Relaxed structures from a DFT study of interstitial S at the asymmetric 70° grain boundary (10 -6 -4 1)/(8 -6 -2 -9) in hcp Ru

They can include metastable forms and reference structures, such as a clean host or a free molecule. Learned potentials proposed many of the starting structures, and made any amorphous part.

The boundary with its guest (Ru236S2), relaxed in r2SCAN:
238
Lattice="9.7382 0 -0.0021 4.1066 10.3436 -0.0004 1.9768 -4.911 32.3527" pbc="T T T"
Ru 10.279 10.18 0.027
Ru 6.55 8.136 0.313
Ru 3.916 8.487 0.296
Ru 9.915 6.445 0.53
Ru 2.805 6.113 0.573
Ru 8.794 4.069 0.803
Ru 6.175 4.417 0.78
Ru 2.442 2.373 1.02
Ru 5.06 2.039 1.081
Ru 8.418 0.348 1.299
Ru 1.322 0.003 1.36
Ru 8.786 8.662 1.614
Ru 11.405 8.324 1.658
Ru 7.659 6.285 1.918
Ru 5.039 6.631 1.902
Ru 3.928 4.248 2.139
Ru 11.056 4.591 2.092
Ru 9.929 2.209 2.376
Ru 7.303 2.543 2.394
Ru 6.163 0.18 2.724
Ru 3.553 0.512 2.668
Ru 3.915 8.848 2.93
Ru 6.528 8.489 3.013
Ru 9.932 6.808 3.199
Ru 12.53 6.496 3.276
Ru 8.814 4.417 3.432
Ru 6.171 4.774 3.496
Ru 5.053 2.396 3.739
Ru 2.436 2.704 3.7
Ru 8.408 0.706 3.914
Ru 1.326 0.339 4.024
Ru 8.836 8.998 4.304
Ru 11.42 8.689 4.392
Ru 7.654 6.634 4.581
Ru 5.033 7.009 4.613
Ru 3.91 4.598 4.769
Ru 11.019 4.909 4.767
Ru 9.951 2.546 4.97
Ru 7.275 2.895 5.069
Ru 3.569 0.838 5.317
Ru 6.175 0.53 5.479
Ru 6.681 8.811 5.752
Ru 9.906 7.143 5.91
Ru 8.781 4.779 5.986
Ru 12.426 6.82 5.993
Ru 6.15 5.196 6.206
Ru 5.01 2.834 6.293
Ru 8.724 0.437 6.381
Ru 2.354 2.988 6.435
Ru 1.436 0.515 6.672
Ru 4.295 8.591 6.742
Ru 3.722 4.988 7.212
Ru 11.417 8.932 7.243
Ru 4.573 -0.767 7.252
Ru 9.578 2.592 7.427
Ru 10.854 5.015 7.45
Ru 7.539 7.054 7.512
Ru 7.02 1.977 7.715
S 9.611 7.611 8.117
Ru 7.986 4.419 8.194
Ru 4.299 1.611 8.301
Ru 2.101 -1.281 8.536
Ru 5.17 6.667 8.518
Ru 5.525 4.001 8.625
Ru 1.704 1.393 8.899
Ru 2.803 3.677 9.126
Ru 12.265 6.343 9.075
Ru 8.832 0.961 9.277
Ru 13.36 8.698 9.28
Ru 9.615 5.906 9.643
Ru 6.189 0.586 9.796
Ru 9.981 3.34 9.76
Ru 10.746 8.351 9.928
Ru 7.337 2.898 10.216
Ru 6.925 5.571 10.172
Ru 3.585 0.196 10.37
Ru 8.058 7.968 10.4
Ru 4.34 5.224 10.641
Ru 4.713 2.544 10.709
Ru 10.731 -0.148 10.872
Ru 5.465 7.614 10.938
Ru 11.474 4.866 11.205
Ru 11.854 2.229 11.326
Ru 8.123 -0.508 11.465
Ru 12.586 7.254 11.501
Ru 9.226 1.84 11.786
Ru 8.831 4.479 11.769
Ru 5.464 -0.89 11.989
Ru 9.962 6.865 12.053
Ru 6.59 1.461 12.298
Ru 6.225 4.113 12.274
Ru 2.848 -1.251 12.52
Ru 7.348 6.509 12.56
Ru 3.618 3.745 12.816
Ru 3.978 1.115 12.856
Ru 9.972 -1.611 13.078
Ru 4.724 6.123 13.099
Ru 11.092 0.747 13.389
Ru 10.708 3.377 13.361
Ru 7.352 -1.974 13.609
Ru 11.842 5.752 13.651
Ru 8.474 0.38 13.929
Ru 8.091 2.995 13.879
Ru 8.838 7.997 14.147
Ru 9.216 5.383 14.198
Ru 5.472 2.627 14.414
Ru 5.85 0.014 14.458
Ru 6.593 5.013 14.72
Ru 6.218 7.631 14.674
Ru 3.226 -0.354 14.992
Ru 2.854 2.269 14.95
Ru 13.338 7.256 15.212
Ru 3.977 4.646 15.258
Ru 10.345 -0.717 15.535
Ru 9.968 1.897 15.49
Ru 11.09 4.276 15.798
Ru 10.713 6.889 15.751
Ru 7.347 1.529 16.025
Ru 7.726 -1.089 16.069
Ru 8.467 3.905 16.329
Ru 8.088 6.523 16.285
Ru 5.102 -1.455 16.602
Ru 4.725 1.158 16.555
Ru 5.47 6.151 16.819
Ru 5.847 3.537 16.863
Ru 2.477 -1.822 17.141
Ru 11.838 0.788 17.095
Ru 12.961 3.165 17.403
Ru 12.588 5.788 17.362
Ru 9.222 0.421 17.633
Ru 9.597 -2.197 17.679
Ru 10.342 2.807 17.939
Ru 9.964 5.42 17.895
Ru 6.977 -2.563 18.206
Ru 6.599 0.051 18.155
Ru 7.341 5.055 18.425
Ru 7.724 2.439 18.474
Ru 3.973 -0.318 18.702
Ru 8.462 7.408 18.744
Ru 5.107 2.057 18.992
Ru 4.723 4.687 18.965
Ru 11.091 -0.689 19.254
Ru 5.843 7.045 19.276
Ru 12.197 1.689 19.537
Ru 11.837 4.319 19.497
Ru 8.467 -1.075 19.793
Ru 12.967 6.685 19.833
Ru 9.59 1.321 20.079
Ru 9.224 3.973 20.055
Ru 5.853 -1.431 20.3
Ru 10.351 6.324 20.364
Ru 6.983 0.955 20.584
Ru 6.589 3.594 20.568
Ru 3.228 -1.82 20.853
Ru 7.692 5.942 20.888
Ru 3.96 3.205 21.028
Ru 4.341 0.568 21.148
Ru 10.35 -2.18 21.415
Ru 5.084 5.582 21.481
Ru 11.101 2.89 21.645
Ru 11.475 0.21 21.712
Ru 7.757 -2.533 21.953
Ru 12.23 5.238 21.983
Ru 8.478 2.536 22.137
Ru 8.89 -0.137 22.181
Ru 5.069 -2.917 22.425
Ru 5.834 2.094 22.594
Ru 9.626 4.848 22.557
Ru 6.2 -0.472 22.71
Ru 2.455 -3.264 23.073
Ru 6.983 4.473 23.076
Ru 13.012 1.757 23.227
Ru 3.549 -0.909 23.278
Ru 14.111 4.041 23.454
Ru 10.289 1.433 23.728
Ru 10.645 -1.233 23.835
Ru 13.714 6.715 23.818
Ru 11.516 3.823 24.053
S 6.211 -2.178 24.233
Ru 7.829 1.015 24.159
Ru 8.795 3.457 24.638
Ru 8.275 -1.62 24.841
Ru 4.96 0.419 24.904
Ru 6.236 2.842 24.926
Ru 4.398 -3.498 25.11
Ru 12.093 0.446 25.142
Ru 11.242 6.201 25.102
Ru 11.519 -3.157 25.612
Ru 14.379 4.919 25.681
Ru 13.461 2.446 25.918
Ru 7.091 4.997 25.972
Ru 9.665 0.238 26.147
Ru 10.805 2.6 26.06
Ru 5.909 -1.708 26.443
Ru 3.389 -1.386 26.361
Ru 7.034 0.655 26.368
Ru 9.134 -3.377 26.601
Ru 9.64 4.904 26.874
Ru 12.246 4.596 27.036
Ru 8.54 2.539 27.284
Ru 5.864 2.888 27.383
Ru 4.796 0.525 27.586
Ru 11.904 0.836 27.584
Ru 10.782 -1.575 27.74
Ru 8.161 -1.2 27.772
Ru 6.979 -3.564 28.049
Ru 4.395 -3.255 27.961
Ru 14.489 5.096 28.329
Ru 7.406 4.728 28.439
Ru 10.761 3.038 28.615
Ru 13.379 2.73 28.653
Ru 9.643 0.66 28.858
Ru 7.001 1.017 28.922
Ru 3.285 -1.062 29.078
Ru 5.882 -1.374 29.154
Ru 9.287 -3.055 29.341
Ru 11.9 -3.414 29.423
Ru 9.652 5.254 29.629
Ru 12.262 4.922 29.685
Ru 8.512 2.891 29.96
Ru 5.885 3.225 29.977
Ru 11.886 1.186 30.215
Ru 4.759 0.843 30.261
Ru 8.156 -0.851 30.435
Ru 10.776 -1.197 30.452
Ru 7.029 -3.228 30.739
Ru 4.41 -2.889 30.695
Ru 14.493 5.431 30.993
Ru 7.397 5.086 31.054
Ru 13.373 3.061 31.334
Ru 10.755 3.395 31.273
Ru 9.64 1.017 31.574
Ru 7.021 1.365 31.55
Ru 5.9 -1.011 31.824
Ru 13.01 -0.679 31.78
Ru 9.265 -2.701 32.041
Ru 11.899 -3.053 32.057
Ru 5.536 -4.746 32.326
